Relaxed structures from a DFT study of interstitial H near the interface of amorphous Al2O3 on amorphous In3GaZn2O8

They can include metastable forms and reference structures, such as a clean host or a free molecule. Learned potentials proposed many of the starting structures, and made any amorphous part.

A periodic cell (Al104Ga20HIn60O316Zn40, charge -1), relaxed in HSE06:
541
Lattice="11 11 0 -11 11 0 0 0 26.1985" pbc="T T T"
O 7.545 9.459 0.238
O 0.325 10.06 0.211
O 0.328 21.058 0.195
O -3.466 9.464 0.251
In -2.773 3.52 0.382
In -2.76 14.517 0.409
O -5.491 7.178 0.586
O 5.525 7.178 0.612
In 2.571 3.741 0.663
In 2.568 14.726 0.661
Zn -4.075 11.23 0.802
Zn 6.942 11.226 0.79
Zn -7.399 11.333 0.77
Zn 3.597 11.311 0.771
O -1.778 5.182 0.958
Ga -5.286 5.292 1.022
O -1.761 16.163 1.028
In 3.453 7.461 1.098
O 1.302 7.712 1.129
In -1.621 9.087 1.092
O -5.012 14.191 1.148
O 5.979 14.181 1.12
Ga -5.264 16.296 1.054
In 3.451 18.46 1.1
O 1.303 18.707 1.133
In -1.617 20.081 1.088
O 3.864 5.214 1.411
In 0.077 6.012 1.404
O 3.848 16.213 1.405
In 0.102 16.997 1.424
Zn 0.038 2.362 1.604
Zn 0.056 13.362 1.636
O -1.837 2.227 1.668
O -7.735 9.666 1.745
O -1.82 13.248 1.713
O 3.259 9.656 1.758
Zn -9.676 9.719 1.949
O -7.698 13.019 1.921
O 3.278 13.007 1.91
Zn 1.319 9.69 1.979
O 1.039 3.915 2.251
O 1.041 14.943 2.273
O -1.54 7.473 2.394
O -5.132 11.132 2.428
O 5.865 11.109 2.4
O -1.521 18.47 2.4
O -2.133 10.487 2.598
O 8.865 10.481 2.587
O 0.857 11.749 2.61
O -10.139 11.759 2.581
O -4.508 5.665 2.722
Zn -2.57 5.732 2.664
Zn -2.525 16.711 2.737
In -5.648 13.125 2.79
In 5.353 13.094 2.752
O -4.465 16.669 2.753
O 3.889 7.251 3.15
O -7.076 7.254 3.151
Zn 4.116 5.186 3.418
Zn 4.138 16.135 3.41
Zn -2.151 2.688 3.502
Ga 10.317 11.06 3.545
Ga -8.654 12.51 3.476
Ga 2.351 12.512 3.49
O 0.568 6.457 3.559
In -6.742 9.436 3.58
In 4.238 9.409 3.604
Ga -0.672 11.025 3.57
Zn -2.111 13.687 3.551
O 0.59 17.483 3.608
O 0.255 20.419 3.639
O 0.242 9.379 3.674
O -1.63 4.489 3.918
O 7.151 12.926 3.941
O -3.84 12.96 3.953
O -1.547 15.479 4.036
Ga -0.8 7.658 4.131
O 4.721 14.457 4.15
Ga -0.779 18.717 4.112
O -4.865 8.928 4.179
O 6.135 8.919 4.18
In -3.731 10.685 4.161
In 7.251 10.691 4.162
O -6.259 14.526 4.193
In 0.62 4.386 4.267
Zn 2.286 7.072 4.313
O -7.439 11.346 4.284
O 3.541 11.329 4.286
In 0.663 15.416 4.311
Zn 2.339 18.077 4.312
O -0.96 1.5 4.599
In -4.604 6.898 4.563
In 6.449 6.902 4.596
O -0.975 12.452 4.633
O 2.644 5.24 4.814
O 2.689 16.239 4.828
O 1.786 2.546 4.881
O 1.762 13.553 4.895
O -2.498 7.121 4.963
O -2.443 18.15 4.996
O -8.053 8.691 5.231
O 2.927 8.67 5.239
Zn 1.192 20.476 5.392
Zn 1.135 9.367 5.463
O -4.22 4.974 5.639
O -2.14 10.134 5.59
O 8.851 10.204 5.583
In 6.282 13.848 5.605
In -4.653 13.898 5.622
O -4.111 16.005 5.687
O -0.16 7.938 5.935
O -0.15 19.089 5.891
In -2.113 4.979 5.965
Zn -6.633 11.51 6.044
O -4.606 11.47 6.005
O 6.32 11.469 5.987
Zn 4.308 11.486 6.059
In -2.009 15.971 6.074
In 3.17 3.845 6.154
O -0.028 4.788 6.152
O 5.171 6.935 6.264
O -5.832 6.969 6.276
In 3.08 14.874 6.254
O 0.147 15.862 6.29
In -1.846 12.014 6.507
In 9.2 12.088 6.497
Zn 1.151 12.554 6.535
Zn 1.175 1.605 6.57
O -6.426 13.386 6.612
O 4.491 13.381 6.607
O -2.917 2.94 6.734
In -2.12 8.361 6.837
O -2.864 13.945 6.757
In -2.097 19.426 6.831
O 1.1 10.623 6.88
O -9.854 10.664 6.857
In 3.875 8.224 7.144
In -7.105 8.279 7.138
Zn 0.387 17.584 7.081
Zn -5.178 5.466 7.292
Zn 0.305 6.345 7.286
Zn -5.12 16.48 7.32
O -0.409 13.034 7.498
O -0.375 2.05 7.565
O -1.803 6.373 7.595
O -6.68 10.306 7.607
O 4.312 10.263 7.607
O -1.628 17.418 7.639
O 2.175 2.854 7.709
O 2.115 13.779 7.771
O 1.824 7.784 7.893
O 1.789 18.788 7.876
O 7.199 8.739 7.961
O -3.813 8.755 8.001
In 6.446 10.749 7.998
In -4.557 10.76 8.03
O 4.209 4.711 8.086
O 4.121 15.71 8.068
Ga 0.938 20.496 8.23
Ga 0.938 9.444 8.259
O -2.628 11.549 8.42
O 8.367 11.556 8.381
H 0.598 5.274 8.643
In 4.007 13.516 8.706
In -6.978 13.569 8.705
O -0.81 9.107 8.828
In 7.764 13.769 8.842
O -0.813 20.158 8.784
O -4.255 4.819 8.909
O -5.029 12.722 8.931
O 5.953 12.703 8.92
In -3.207 13.78 8.856
O -4.143 15.829 8.919
In 0.386 3.371 8.97
In 0.37 13.988 9.119
Zn -2.442 5.602 9.239
O 4.424 7.999 9.232
O -6.651 8.056 9.239
Zn -2.341 16.601 9.255
O -1.66 3.87 9.727
O -1.55 14.84 9.723
Zn 2.225 7.467 9.825
O -9.196 9.732 9.839
Zn 2.274 18.535 9.823
In 6.57 8.144 9.864
In -4.448 8.159 9.896
O 1.836 9.65 9.864
In -7.063 10.126 9.883
In 3.967 10.068 9.854
O 3.305 12.037 9.986
O -7.7 12.094 9.981
In 4.802 16.209 10.034
In 4.819 5.225 10.05
O -4.943 10.184 10.199
O 6.076 10.168 10.169
In -1.722 11.083 10.207
In 9.31 11.146 10.171
Ga -0.854 19.09 10.344
O -0.182 1.491 10.374
O 1.852 3.732 10.438
O -2.509 7.194 10.427
Ga -0.86 8.053 10.393
O -0.107 12.299 10.354
O 1.792 14.775 10.398
O -2.49 18.207 10.409
Zn -9.52 11.62 10.57
O 0.525 17.951 10.642
Zn 1.555 11.44 10.675
O -6.351 14.276 10.733
O 4.596 14.262 10.709
O 0.543 6.999 10.811
Zn 5.957 12.637 10.93
Zn -5.033 12.674 10.936
O -3.02 12.684 10.898
O 7.953 12.67 10.893
O 3.194 17.321 11.047
O 3.211 6.317 11.055
O -5.01 6.511 11.135
O 6.015 6.513 11.149
O -1.162 20.549 11.516
O -1.192 9.526 11.554
Ga -7.986 13.799 11.59
Ga 2.97 13.83 11.573
In -1.709 2.957 11.794
In 1.399 16.347 11.847
In 1.433 5.31 11.869
In -1.78 13.979 11.886
O -7.276 9.528 12.019
O 3.72 9.534 12.027
Zn -3.131 6.377 12.161
Zn -3.147 17.419 12.157
In -6.529 7.48 12.29
In 4.476 7.486 12.288
O -8.88 12.327 12.31
O 2.108 12.364 12.313
O -0.159 15.008 12.445
O -0.162 4.041 12.46
O -3.011 4.527 12.641
O -3.032 15.557 12.642
O -4.783 8.55 12.723
O 6.213 8.554 12.735
O -5.646 12.228 12.702
O 5.342 12.225 12.701
Zn -5.479 10.339 12.785
Zn 5.507 10.338 12.803
O 2.891 15.154 12.849
O 2.923 4.124 12.872
O -0.959 1.428 13.321
Ga -1.088 8.962 13.325
O -0.965 12.426 13.322
Ga -1.086 19.994 13.297
O -2.317 7.579 13.527
O -2.31 18.607 13.505
Ga 0.862 1.456 13.599
Ga 0.855 12.462 13.609
In 2.455 9.434 13.664
In -8.542 9.463 13.652
O 0.614 19.407 13.749
O 0.61 8.395 13.791
O 3.413 7.526 14.017
O 0.865 16.695 14.003
O 3.4 18.534 14.008
O 0.903 5.666 14.062
Al -0.041 4.221 14.185
Ga -5.089 13.04 14.223
Ga 5.907 13.031 14.221
Al -0.041 15.232 14.17
Al -3.477 4.194 14.3
O -5.308 14.884 14.276
O 5.68 14.877 14.255
Al -3.476 15.213 14.31
Zn 3.861 4.482 14.4
Zn 3.855 15.479 14.378
O -3.283 13.415 14.477
O 7.701 13.408 14.514
In -3.884 8.517 14.597
In 7.123 8.525 14.6
O -9.643 10.968 14.574
O 1.362 10.969 14.564
O -4.644 10.465 14.688
O 6.354 10.469 14.693
O 0.949 2.885 14.754
O -1.584 9.941 14.839
O 9.419 9.946 14.828
O 0.947 13.901 14.752
Al 0.741 7.089 14.984
Al 0.74 18.107 14.951
O -1.53 4.468 15.123
O -1.54 15.487 15.085
In -1.845 12.085 15.22
In 9.163 12.093 15.216
O -3.715 5.676 15.382
O -3.713 16.696 15.383
O -7.941 9.381 15.73
O 3.061 9.383 15.734
O 4.05 5.775 15.925
O -0.804 7.257 15.89
Al -7.369 7.634 15.85
Al 3.637 7.635 15.861
O -5.381 7.677 15.949
O -5.742 12.576 15.947
O 5.249 12.574 15.947
O 4.047 16.771 15.913
O -0.8 18.265 15.869
Al -2.034 5.969 15.983
O 5.623 7.682 15.956
Al -2.027 16.976 15.977
O 1.923 6.892 16.245
O 1.915 17.88 16.215
O 3.018 3.533 16.301
Al -1.242 8.969 16.316
Al -9.176 10.533 16.27
Al 1.822 10.534 16.266
Al -4.844 11.067 16.305
Al 6.159 11.073 16.309
O 3.012 14.534 16.298
Al -1.239 19.974 16.304
Al -5.235 5.854 16.402
Al 5.768 5.86 16.409
Al 1.232 2.648 16.513
Al 1.228 13.654 16.512
O -2.931 8.481 16.628
O 8.076 8.48 16.627
O -0.602 2.067 16.703
Al 2.379 5.199 16.707
O -0.609 13.074 16.694
Al 2.379 16.2 16.706
O -3.165 11.414 16.799
O 7.841 11.409 16.8
O 0.284 9.733 16.938
O -8.938 12.148 16.892
O 2.051 12.15 16.888
O 0.285 20.731 16.939
O 0.657 4.325 17.049
Al -6.454 13.875 16.969
Al 4.541 13.874 16.964
O 0.651 15.327 17.05
O -5.265 15.191 17.241
O 5.728 15.189 17.24
Al -1.22 3.604 17.364
O -5.507 9.852 17.4
O 5.497 9.856 17.403
Al -1.221 14.599 17.382
Al -4.472 8.28 17.493
Al 6.533 8.284 17.494
O -2.109 5.188 17.576
O -2.105 16.183 17.562
O -2.957 13.907 17.828
O 8.043 13.908 17.821
O -7.159 7.76 17.869
O 3.849 7.763 17.873
O -4.389 6.42 17.97
O -4.381 17.42 17.974
Al -3.739 4.472 18.12
Al -3.735 15.476 18.122
O -8.417 10.271 18.227
O 2.584 10.276 18.224
Al -6.924 9.414 18.34
Al 4.077 9.418 18.338
Al -3.088 12.253 18.346
Al 7.916 12.255 18.342
O 2.54 5.318 18.461
O -6.796 13.047 18.465
O 4.197 13.048 18.461
O 2.536 16.321 18.46
Al 0.827 9.643 18.674
Al -8.459 12.151 18.718
Al 2.537 12.151 18.715
Al 0.825 20.642 18.676
O 1.429 2.591 18.813
O 1.425 13.593 18.813
Al 2.69 6.981 18.948
Al 2.691 17.982 18.955
Al 1.087 4.391 19.075
Al 1.086 15.393 19.079
O -0.799 3.52 19.171
O 1.314 8.026 19.167
O -4.203 8.562 19.249
O 6.8 8.563 19.25
O -4.537 11.637 19.166
O 6.463 11.642 19.162
O -0.801 14.518 19.181
O 1.312 19.023 19.167
O -0.859 9.12 19.273
O -0.858 20.12 19.278
O 0.031 5.785 19.448
O -1.679 11.913 19.367
O 9.32 11.916 19.368
Al -0.12 1.879 19.529
Al -0.12 12.876 19.536
O 0.027 16.783 19.451
O -10.229 11.228 19.563
O 0.772 11.228 19.563
Al -3.808 6.832 19.695
Al -3.806 17.835 19.699
O -3.525 4.773 19.874
Al -1.58 5.069 19.928
Al -0.354 7.467 19.908
O -3.518 15.773 19.878
Al -1.58 16.069 19.944
Al -0.354 18.466 19.91
O -2.095 6.838 20.026
Al -5.933 12.577 19.975
Al 5.064 12.579 19.968
O -2.094 17.838 20.034
O -6.492 9.396 20.136
O 4.508 9.398 20.134
Al -4.644 10.026 20.282
Al 6.356 10.029 20.278
Al -1.534 10.383 20.259
Al 9.466 10.387 20.259
O -7.663 11.915 20.406
O 3.334 11.918 20.403
O 3.409 6.811 20.549
O 3.408 17.811 20.556
O 1.813 4.343 20.906
O -5.093 6.426 20.877
O 5.909 6.426 20.878
O 1.809 15.344 20.91
O -5.106 13.872 20.976
O 5.889 13.871 20.971
O -3.048 10.239 21.056
O 7.951 10.239 21.054
O 0.424 1.929 21.274
Al -6.199 7.804 21.297
Al 4.799 7.804 21.289
O 0.423 12.926 21.276
Al -4.885 15.672 21.328
Al 6.114 15.671 21.321
O -5.447 11.405 21.382
O 5.549 11.404 21.375
O -8.946 9.853 21.548
Al -7.23 10.515 21.476
Al 3.772 10.519 21.471
Al -10.07 11.217 21.466
Al 0.932 11.214 21.465
O -1.188 4.665 21.615
Al 2.916 5.528 21.643
O 0.124 7.461 21.622
O 2.059 9.851 21.551
O -1.183 15.661 21.626
Al 2.916 16.527 21.649
O 0.126 18.457 21.624
O -0.612 10.431 21.738
O 10.386 10.433 21.739
O -4.862 8.831 21.958
O 6.134 8.829 21.955
Al 1.343 3.128 22.089
Al 1.342 14.125 22.092
O 4.333 4.604 22.216
O 4.329 15.598 22.214
Al -4.512 12.716 22.309
Al 6.485 12.711 22.301
Al 1.671 8.179 22.389
Al 1.671 19.181 22.388
Al 0.076 5.782 22.51
Al 0.08 16.78 22.517
O -7.408 8.3 22.582
O 3.594 8.283 22.583
Al -3.475 9.611 22.644
Al 7.522 9.607 22.639
O -2.854 13.324 22.699
O 8.142 13.319 22.684
O -3.847 4.877 22.83
O 1.85 6.327 22.799
O -3.846 15.878 22.839
O 1.853 17.329 22.806
Al -2.2 4.134 22.971
O -8.27 13.445 23.016
O 2.727 13.433 23.011
Al -2.195 15.14 22.987
O 0.599 4.071 23.332
O -7.045 10.945 23.283
O 3.954 10.935 23.279
O 0.603 15.066 23.341
Al -0.588 10.012 23.429
O -10.005 11.438 23.429
O 0.989 11.434 23.43
Al -0.595 21.003 23.426
O -2.063 8.921 23.46
O 6.993 11.101 23.547
Al -6.885 14.422 23.521
Al 4.111 14.413 23.514
O -2.068 19.912 23.456
O -4.001 11.109 23.555
O -1.236 5.91 23.741
O -5.443 13.406 23.691
O 5.551 13.398 23.681
O -1.237 16.905 23.745
O 0.708 8.824 23.859
Al -8.375 11.883 23.877
Al 2.622 11.87 23.875
O 0.705 19.823 23.856
O 4.959 6.442 24.097
O -6.036 6.46 24.065
Al -4.495 5.781 24.229
Al -6.902 7.923 24.212
Al 4.098 7.911 24.213
Al 8.532 12.536 24.248
Al -4.495 16.77 24.245
Al -5.616 10.821 24.333
Al 5.382 10.807 24.328
Al -2.47 12.535 24.261
Al -1.804 7.399 24.406
Al -1.806 18.395 24.407
O 9.802 11.329 24.549
O -1.68 3.367 24.589
O -1.196 11.333 24.56
O -1.676 14.371 24.608
O -3.498 7.136 24.828
O -5.659 9.119 24.805
O 5.343 9.105 24.805
O -3.496 18.125 24.838
Al 0.053 3.829 24.968
Al 0.059 14.819 24.977
Al 0.51 0.588 25.34
O 2.774 8.053 25.346
O -7.018 14.388 25.305
O 3.976 14.38 25.296
O 2.772 19.053 25.345
Al 0.51 11.585 25.356
O -8.671 11.607 25.548
O 2.328 11.595 25.546
O -4.444 4.638 25.576
Al 0.972 8.415 25.622
O -3.562 12.797 25.646
O 7.43 12.792 25.625
Al -5.338 13.587 25.596
Al 5.651 13.566 25.581
O -4.432 15.627 25.593
Al 0.971 19.409 25.618
O 0.426 2.303 25.84
O -0.789 7.789 25.782
Al -4.504 8.225 25.812
Al 6.498 8.218 25.819
O -5.832 11.766 25.823
O 5.16 11.753 25.814
O -0.788 18.783 25.781
O 0.432 13.3 25.864
O 1 4.92 25.978
O 1.003 15.914 25.983
